Relaxed structures from a DFT study of these cases:
- the reaction Hf* + F* + HCl(g) → HfCl* + HF(g) at a top Hf atom (originally bonded to 6 F) on amorphous HfOF2
- the reaction HfCl* + 3 F* → Hf vacancy + HfF3Cl(g) at a top Hf atom (originally bonded to 6 F) on amorphous HfOF2
- the reaction Hf* + 4 F* → Hf vacancy + HfF4(g) at a top Hf atom (originally bonded to 6 F) on amorphous HfOF2
- the reaction Hf* + 4 F* + HCl(g) → Hf vacancy + HfF3Cl(g) + HF(g) at a top Hf atom (originally bonded to 6 F) on amorphous HfOF2
- the reaction Hf* + F* + SiCl4(g) → HfCl* + SiFCl3(g) at a top Hf atom (originally bonded to 6 F) on amorphous HfOF2
- the reaction Hf* + 4 F* + SiCl4(g) → Hf vacancy + HfF3Cl(g) + SiFCl3(g) at a top Hf atom (originally bonded to 6 F) on amorphous HfOF2
- a top Hf atom (originally bonded to 6 F) carrying 1 Cl (the surface has 1 F fewer) on amorphous HfOF2

They can include metastable forms and reference structures, such as a clean host or a free molecule. Learned potentials proposed many of the starting structures, and made any amorphous part.

A slab (ClF51Hf26O26), relaxed in r2SCAN+rVV10 with the first 36 atoms held:
104
Lattice="11.8 0 0 0 11.8 0 0 0 32.5" pbc="T T F"
F 8.302 3.018 6
F 3.425 2.494 6.614
F 1.346 1.052 7.099
F 0.21 4.776 7.08
F 6.943 0.965 7.198
F 10.165 1.207 7.404
F 5.303 10.45 7.397
O 11.278 10.572 7.471
O 2.032 9.123 7.688
Hf 8.49 2.426 7.787
F 11.496 7.227 7.981
Hf 2.991 1.745 8.289
F 5.58 5.36 8.307
F 3.144 11.524 8.331
F 10.253 3.521 8.374
Hf 11.736 0.439 8.486
Hf 0.27 9.194 8.462
Hf 3.799 9.376 8.499
O 4.122 7.472 8.623
O 7.626 3.801 8.783
Hf 11.379 5.32 8.775
F 4.939 1.356 8.904
F 7.758 10.149 8.856
Hf 6.371 11.631 8.862
F 3.465 3.66 9.016
F 1.748 5.72 8.99
F 9.46 5.774 9.131
O 8.056 1.02 9.328
O 1.35 1.747 9.431
Hf 3.831 5.732 9.371
F 10.28 8.85 9.618
Hf 7.201 5.455 9.745
O 7.505 7.398 9.68
O 0.691 10.729 9.743
O 5.174 10.18 9.813
O 10.751 1.074 10.111
F 0.123 4.134 10.294
F 2.728 9.267 10.293
Hf 8.415 8.897 10.488
F 11.497 6.664 10.568
O 5.387 5.481 10.722
F 6.27 0.175 10.894
F 9.161 10.898 10.967
Hf 8.941 1.132 11.111
F 3.423 11.643 11.098
Hf 0.351 2.274 11.219
F 3.123 6.316 11.182
F 9.818 2.919 11.339
F 7.246 2.496 11.484
F 8.004 5.122 11.567
Hf 1.566 10.552 11.619
O 2.176 2.961 11.738
F 4.767 8.186 11.673
O 7.02 9.566 11.777
Hf 5.061 10.364 11.86
O 0.44 9.03 12.148
F 4.749 2.518 12.155
O 9.201 8.132 12.172
O 0.819 0.517 12.267
Hf 11.141 7.36 12.464
Hf 4.883 6.269 12.555
F 7.819 0.632 12.808
F 10.225 0.778 12.847
O 3.162 10.085 12.905
F 5.331 0.258 13.143
O 11.676 2.963 13.093
F 6.14 4.384 13.147
O 10.057 5.626 13.126
O 6.723 6.86 13.127
Hf 6.419 2.069 13.308
O 0.732 6.1 13.319
Hf 3.116 3.061 13.359
O 3.572 4.987 13.438
Hf 7.484 8.714 13.585
Hf 8.075 5.36 13.815
O 5.592 9.484 13.806
F 8.069 3.148 13.86
F 8.804 10.34 13.889
O 3.983 7.295 14.123
Hf 11.77 1.104 14.172
Hf 11.371 4.582 14.285
F 2.043 1.597 14.359
F 10.945 8.153 14.422
F 4.845 2.463 14.57
Hf 3.717 9.23 14.573
F 1.734 4.073 14.662
Hf 2.309 6.244 14.713
F 8.539 7.261 14.682
O 0.544 11.104 14.827
F 7.125 0.853 15.081
O 1.853 8.311 15.061
F 9.979 0.68 15.318
F 9.602 4.592 15.266
F 7.071 5.185 15.425
F 11.538 2.667 15.497
Hf 0.236 9.391 15.625
F 7.377 9.545 15.639
F 0.375 5.794 15.762
Hf 8.453 11.251 15.772
F 10.049 9.999 16.155
F 3.796 10.269 16.173
F 3.011 5.788 16.413
F 0.598 9.4 17.471
Cl 8.07 11.68 18.003

A slab (ClF51Hf26O26), relaxed in r2SCAN+rVV10 with the first 36 atoms held:
104
Lattice="11.8 0 0 0 11.8 0 0 0 32.5" pbc="T T F"
F 8.302 3.018 6
F 3.425 2.494 6.614
F 1.346 1.052 7.099
F 0.21 4.776 7.08
F 6.943 0.965 7.198
F 10.165 1.207 7.404
F 5.303 10.45 7.397
O 11.278 10.572 7.471
O 2.032 9.123 7.688
Hf 8.49 2.426 7.787
F 11.496 7.227 7.981
Hf 2.991 1.745 8.289
F 5.58 5.36 8.307
F 3.144 11.524 8.331
F 10.253 3.521 8.374
Hf 11.736 0.439 8.486
Hf 0.27 9.194 8.462
Hf 3.799 9.376 8.499
O 4.122 7.472 8.623
O 7.626 3.801 8.783
Hf 11.379 5.32 8.775
F 4.939 1.356 8.904
F 7.758 10.149 8.856
Hf 6.371 11.631 8.862
F 3.465 3.66 9.016
F 1.748 5.72 8.99
F 9.46 5.774 9.131
O 8.056 1.02 9.328
O 1.35 1.747 9.431
Hf 3.831 5.732 9.371
F 10.28 8.85 9.618
Hf 7.201 5.455 9.745
O 7.505 7.398 9.68
O 0.691 10.729 9.743
O 5.174 10.18 9.813
O 10.751 1.074 10.111
F 0.093 4.137 10.302
F 2.733 9.267 10.291
Hf 8.42 8.892 10.487
F 11.507 6.667 10.56
O 5.39 5.484 10.719
F 6.316 0.159 10.899
F 9.159 10.901 10.993
Hf 8.925 1.123 11.126
F 3.428 11.646 11.095
Hf 0.337 2.272 11.213
F 3.134 6.347 11.174
F 7.223 2.504 11.418
F 9.81 2.901 11.362
F 8.009 5.124 11.566
Hf 1.579 10.552 11.617
O 2.158 2.981 11.676
F 4.784 8.201 11.687
O 7.037 9.569 11.781
Hf 5.079 10.382 11.864
F 4.708 2.578 12.081
O 0.465 9.02 12.131
O 9.218 8.134 12.171
O 0.808 0.511 12.257
Hf 4.891 6.28 12.55
Hf 11.167 7.356 12.464
F 7.793 0.715 12.88
F 10.203 0.771 12.886
O 3.188 10.079 12.903
F 5.302 0.326 13.096
O 11.697 2.949 13.099
F 6.113 4.406 13.121
O 10.081 5.618 13.112
O 6.741 6.871 13.122
Hf 6.365 2.165 13.238
Hf 3.06 3.083 13.317
O 0.752 6.085 13.313
O 3.549 5.003 13.4
Hf 7.512 8.715 13.585
F 8.071 3.203 13.764
Hf 8.1 5.375 13.796
O 5.632 9.523 13.817
F 8.844 10.308 13.968
O 4.037 7.283 14.145
Hf 11.773 1.072 14.173
F 2.037 1.59 14.335
Hf 11.382 4.574 14.282
F 11.016 8.143 14.413
F 4.764 2.545 14.494
Hf 3.765 9.225 14.568
F 1.735 4.062 14.672
Hf 2.336 6.231 14.709
F 8.583 7.256 14.667
O 0.592 11.067 14.789
O 1.911 8.279 15.046
F 9.609 4.59 15.255
F 10.073 0.515 15.417
F 7.078 5.177 15.394
F 11.511 2.635 15.489
Cl 6.899 1.015 15.627
Hf 0.334 9.37 15.631
F 7.418 9.428 15.694
F 0.391 5.792 15.756
Hf 8.59 11.05 15.949
F 10.157 9.773 16.245
F 3.769 10.261 16.171
F 3.036 5.746 16.401
F 0.774 9.461 17.46
F 8.45 11.196 17.808

A slab (ClF51Hf26O26), relaxed in r2SCAN+rVV10 with the first 36 atoms held:
104
Lattice="11.8 0 0 0 11.8 0 0 0 32.5" pbc="T T F"
F 8.302 3.018 6
F 3.425 2.494 6.614
F 1.346 1.052 7.099
F 0.21 4.776 7.08
F 6.943 0.965 7.198
F 10.165 1.207 7.404
F 5.303 10.45 7.397
O 11.278 10.572 7.471
O 2.032 9.123 7.688
Hf 8.49 2.426 7.787
F 11.496 7.227 7.981
Hf 2.991 1.745 8.289
F 5.58 5.36 8.307
F 3.144 11.524 8.331
F 10.253 3.521 8.374
Hf 11.736 0.439 8.486
Hf 0.27 9.194 8.462
Hf 3.799 9.376 8.499
O 4.122 7.472 8.623
O 7.626 3.801 8.783
Hf 11.379 5.32 8.775
F 4.939 1.356 8.904
F 7.758 10.149 8.856
Hf 6.371 11.631 8.862
F 3.465 3.66 9.016
F 1.748 5.72 8.99
F 9.46 5.774 9.131
O 8.056 1.02 9.328
O 1.35 1.747 9.431
Hf 3.831 5.732 9.371
F 10.28 8.85 9.618
Hf 7.201 5.455 9.745
O 7.505 7.398 9.68
O 0.691 10.729 9.743
O 5.174 10.18 9.813
O 10.751 1.074 10.111
F 0.12 4.137 10.295
F 2.728 9.27 10.292
Hf 8.415 8.897 10.486
F 11.492 6.668 10.576
O 5.385 5.48 10.724
F 6.286 0.165 10.899
F 9.154 10.895 10.976
Hf 8.937 1.129 11.118
F 3.428 11.647 11.099
Hf 0.351 2.275 11.217
F 3.115 6.316 11.179
F 9.816 2.916 11.342
F 7.244 2.485 11.486
F 8.006 5.116 11.564
Hf 1.566 10.556 11.618
O 2.175 2.973 11.736
F 4.76 8.186 11.667
O 7.016 9.552 11.773
Hf 5.062 10.372 11.86
O 0.437 9.036 12.146
F 4.749 2.508 12.158
O 9.197 8.143 12.18
O 0.833 0.525 12.262
Hf 11.14 7.367 12.474
Hf 4.866 6.276 12.55
F 7.832 0.639 12.834
F 10.242 0.758 12.831
O 3.16 10.086 12.902
F 5.344 0.261 13.148
O 11.675 2.966 13.09
O 10.067 5.62 13.118
O 6.712 6.831 13.125
F 6.153 4.344 13.152
Hf 6.424 2.078 13.321
O 0.735 6.117 13.327
Hf 3.12 3.066 13.354
O 3.578 4.992 13.442
Hf 7.461 8.679 13.572
Hf 8.085 5.337 13.808
O 5.587 9.489 13.786
F 8.1 3.139 13.851
F 8.665 10.317 14.037
O 3.981 7.305 14.124
Hf 11.779 1.114 14.168
Hf 11.38 4.585 14.286
F 2.052 1.605 14.356
F 10.94 8.188 14.432
F 4.841 2.461 14.575
F 8.56 7.235 14.647
Hf 3.712 9.245 14.574
F 1.739 4.083 14.657
Hf 2.311 6.255 14.722
O 0.558 11.116 14.821
F 7.126 0.908 15.128
O 1.853 8.321 15.066
F 9.987 0.734 15.287
F 9.611 4.589 15.265
F 7.081 5.173 15.419
F 11.563 2.681 15.496
Hf 0.243 9.413 15.637
F 0.379 5.799 15.766
Hf 8.466 11.351 15.883
F 3.727 10.325 16.148
F 10.088 10.104 16.201
Cl 7.1 9.347 16.26
F 3.017 5.798 16.42
F 0.612 9.41 17.482
F 8.379 0.133 17.656

A slab (ClF51Hf26O26), relaxed in r2SCAN+rVV10 with the first 36 atoms held:
104
Lattice="11.8 0 0 0 11.8 0 0 0 32.5" pbc="T T F"
F 8.302 3.018 6
F 3.425 2.494 6.614
F 1.346 1.052 7.099
F 0.21 4.776 7.08
F 6.943 0.965 7.198
F 10.165 1.207 7.404
F 5.303 10.45 7.397
O 11.278 10.572 7.471
O 2.032 9.123 7.688
Hf 8.49 2.426 7.787
F 11.496 7.227 7.981
Hf 2.991 1.745 8.289
F 5.58 5.36 8.307
F 3.144 11.524 8.331
F 10.253 3.521 8.374
Hf 11.736 0.439 8.486
Hf 0.27 9.194 8.462
Hf 3.799 9.376 8.499
O 4.122 7.472 8.623
O 7.626 3.801 8.783
Hf 11.379 5.32 8.775
F 4.939 1.356 8.904
F 7.758 10.149 8.856
Hf 6.371 11.631 8.862
F 3.465 3.66 9.016
F 1.748 5.72 8.99
F 9.46 5.774 9.131
O 8.056 1.02 9.328
O 1.35 1.747 9.431
Hf 3.831 5.732 9.371
F 10.28 8.85 9.618
Hf 7.201 5.455 9.745
O 7.505 7.398 9.68
O 0.691 10.729 9.743
O 5.174 10.18 9.813
O 10.751 1.074 10.111
F 0.116 4.131 10.295
F 2.733 9.271 10.291
Hf 8.419 8.895 10.488
F 11.486 6.661 10.582
O 5.39 5.475 10.719
F 6.276 0.176 10.893
F 9.169 10.899 10.972
Hf 8.936 1.127 11.113
F 3.42 11.65 11.097
Hf 0.344 2.271 11.223
F 3.129 6.318 11.182
F 9.816 2.911 11.346
F 7.243 2.496 11.468
F 8.005 5.126 11.569
Hf 1.566 10.555 11.615
O 2.167 2.952 11.728
F 4.778 8.179 11.664
O 7.035 9.583 11.776
Hf 5.06 10.37 11.854
F 4.735 2.539 12.137
O 0.45 9.026 12.127
O 9.206 8.146 12.182
O 0.801 0.509 12.275
Hf 11.15 7.373 12.484
Hf 4.895 6.263 12.553
F 7.808 0.639 12.826
F 10.203 0.773 12.866
O 3.163 10.079 12.897
F 5.317 0.277 13.127
O 11.67 2.955 13.101
F 6.129 4.406 13.144
O 10.056 5.639 13.141
O 6.736 6.876 13.124
Hf 6.4 2.098 13.287
O 0.733 6.088 13.319
Hf 3.094 3.053 13.356
O 3.562 4.977 13.42
Hf 7.494 8.733 13.583
F 8.061 3.174 13.834
Hf 8.079 5.381 13.819
O 5.591 9.488 13.768
F 8.846 10.31 13.996
O 4.019 7.271 14.133
Hf 11.746 1.087 14.181
Hf 11.367 4.58 14.289
F 2.02 1.581 14.358
F 10.997 8.183 14.436
F 4.82 2.483 14.551
Hf 3.738 9.213 14.554
F 1.729 4.057 14.667
Hf 2.326 6.222 14.701
F 8.538 7.292 14.698
O 0.501 11.082 14.844
O 1.885 8.281 15.017
F 7.035 0.967 15.068
F 9.6 4.592 15.273
F 9.936 0.635 15.355
F 7.071 5.198 15.425
F 11.509 2.644 15.501
F 7.229 9.65 15.628
Hf 0.337 9.375 15.685
F 0.384 5.787 15.762
Hf 8.311 11.338 15.794
F 3.818 10.276 16.135
F 3.019 5.763 16.403
Cl 9.933 9.747 16.916
F 1.053 9.46 17.427
F 7.824 0.025 17.532
